Relaxed crystal structures

Sr3FeRuO7 (I4mm), relaxed in r2SCAN:
{"group": "I4mm", "cell": {"a": 3.883, "c": 20.64}, "sites": [["Sr", "2a", 0, 0, 0], ["Sr", "2a", 0, 0, 0.1754], ["Sr", "2a", 0, 0, 0.3686], ["Fe", "2a", 0, 0, 0.5803], ["Ru", "2a", 0, 0, 0.78], ["O", "2a", 0, 0, 0.4859], ["O", "2a", 0, 0, 0.6879], ["O", "2a", 0, 0, 0.8771], ["O", "4b", 0, 0.5, 0.0876], ["O", "4b", 0, 0.5, 0.2817]]}

Sr3CoFeO7 (I4mm), relaxed in r2SCAN:
{"group": "I4mm", "cell": {"a": 3.796, "c": 20.081}, "sites": [["Sr", "2a", 0, 0, 0.5], ["Sr", "2a", 0, 0, 0.3179], ["Sr", "2a", 0, 0, 0.6843], ["Fe", "2a", 0, 0, 0.0962], ["Co", "2a", 0, 0, 0.9042], ["O", "2a", 0, 0, 0.0037], ["O", "2a", 0, 0, 0.1911], ["O", "2a", 0, 0, 0.8072], ["O", "4b", 0, 0.5, 0.0966], ["O", "4b", 0, 0.5, 0.9058]]}

Sr3NiFeO7 (I4mm), relaxed in r2SCAN:
{"group": "I4mm", "cell": {"a": 3.82, "c": 19.827}, "sites": [["Sr", "2a", 0, 0, 0.5], ["Sr", "2a", 0, 0, 0.3232], ["Sr", "2a", 0, 0, 0.6867], ["Fe", "2a", 0, 0, 0.0981], ["Ni", "2a", 0, 0, 0.904], ["O", "2a", 0, 0, 0.0062], ["O", "2a", 0, 0, 0.1938], ["O", "2a", 0, 0, 0.8106], ["O", "4b", 0, 0.5, 0.0994], ["O", "4b", 0, 0.5, 0.9098]]}

Ba3CoFeO7 (P1), relaxed in r2SCAN:
{"group": "P1", "cell": {"a": 5.706, "b": 6.162, "c": 7.118, "alpha": 71.46, "beta": 66.6, "gamma": 64.31}, "sites": [["Ba", "1a", 0, 0, 0], ["Ba", "1a", 0.2236, 0.2925, 0.32], ["Ba", "1a", 0.4631, 0.5723, 0.5854], ["Co", "1a", 0.6429, 0.6291, 0.0486], ["Fe", "1a", 0.7721, 0.9278, 0.6189], ["O", "1a", 0.4128, 0.5763, 0.9716], ["O", "1a", 0.4247, 0.0727, 0.6417], ["O", "1a", 0.4662, 0.888, 0.174], ["O", "1a", 0.7615, 0.363, 0.2285], ["O", "1a", 0.8548, 0.1553, 0.6492], ["O", "1a", 0.8996, 0.7416, 0.4325], ["O", "1a", 0.9185, 0.6873, 0.8239]]}

Ba3CoFeO7 (I4mm), relaxed in r2SCAN:
{"group": "I4mm", "cell": {"a": 3.985, "c": 20.902}, "sites": [["Ba", "2a", 0, 0, 0.5], ["Ba", "2a", 0, 0, 0.3233], ["Ba", "2a", 0, 0, 0.6847], ["Fe", "2a", 0, 0, 0.098], ["Co", "2a", 0, 0, 0.9087], ["O", "2a", 0, 0, -0.0033], ["O", "2a", 0, 0, 0.1889], ["O", "2a", 0, 0, 0.8206], ["O", "4b", 0, 0.5, 0.0959], ["O", "4b", 0, 0.5, 0.9079]]}

Ba3FeRuO7 (I4mm), relaxed in r2SCAN:
{"group": "I4mm", "cell": {"a": 3.967, "c": 22.158}, "sites": [["Ba", "2a", 0, 0, 0], ["Ba", "2a", 0, 0, 0.1735], ["Ba", "2a", 0, 0, 0.3688], ["Fe", "2a", 0, 0, 0.5763], ["Ru", "2a", 0, 0, 0.7783], ["O", "2a", 0, 0, 0.4883], ["O", "2a", 0, 0, 0.6936], ["O", "2a", 0, 0, 0.8691], ["O", "4b", 0, 0.5, 0.0871], ["O", "4b", 0, 0.5, 0.2806]]}

Ba3FeRhO7 (I4mm), relaxed in r2SCAN:
{"group": "I4mm", "cell": {"a": 4.002, "c": 21.045}, "sites": [["Ba", "2a", 0, 0, 0], ["Ba", "2a", 0, 0, 0.1797], ["Ba", "2a", 0, 0, 0.3649], ["Fe", "2a", 0, 0, 0.5867], ["Rh", "2a", 0, 0, 0.7759], ["O", "2a", 0, 0, 0.4977], ["O", "2a", 0, 0, 0.6764], ["O", "2a", 0, 0, 0.8713], ["O", "4b", 0, 0.5, 0.0863], ["O", "4b", 0, 0.5, 0.2763]]}

Ra3FeRuO7 (I4mm), relaxed in r2SCAN:
{"group": "I4mm", "cell": {"a": 4.017, "c": 23.003}, "sites": [["Ra", "2a", 0, 0, 0], ["Ra", "2a", 0, 0, 0.1741], ["Ra", "2a", 0, 0, 0.3682], ["Fe", "2a", 0, 0, 0.5754], ["Ru", "2a", 0, 0, 0.778], ["O", "2a", 0, 0, 0.4913], ["O", "2a", 0, 0, 0.6966], ["O", "2a", 0, 0, 0.8652], ["O", "4b", 0, 0.5, 0.0865], ["O", "4b", 0, 0.5, 0.2805]]}

Ba3FeIrO7 (I4mm), relaxed in r2SCAN:
{"group": "I4mm", "cell": {"a": 3.962, "c": 21.811}, "sites": [["Ba", "2a", 0, 0, 0], ["Ba", "2a", 0, 0, 0.1772], ["Ba", "2a", 0, 0, 0.369], ["Fe", "2a", 0, 0, 0.5827], ["Ir", "2a", 0, 0, 0.7769], ["O", "2a", 0, 0, 0.4925], ["O", "2a", 0, 0, 0.6856], ["O", "2a", 0, 0, 0.8711], ["O", "4b", 0, 0.5, 0.087], ["O", "4b", 0, 0.5, 0.2792]]}

Sr3FeMoO7 (I4mm), relaxed in r2SCAN:
{"group": "I4mm", "cell": {"a": 3.904, "c": 21.038}, "sites": [["Sr", "2a", 0, 0, 0], ["Sr", "2a", 0, 0, 0.1669], ["Sr", "2a", 0, 0, 0.3704], ["Fe", "2a", 0, 0, 0.5755], ["Mo", "2a", 0, 0, 0.7801], ["O", "2a", 0, 0, 0.4829], ["O", "2a", 0, 0, 0.6917], ["O", "2a", 0, 0, 0.8762], ["O", "4b", 0, 0.5, 0.0873], ["O", "4b", 0, 0.5, 0.283]]}
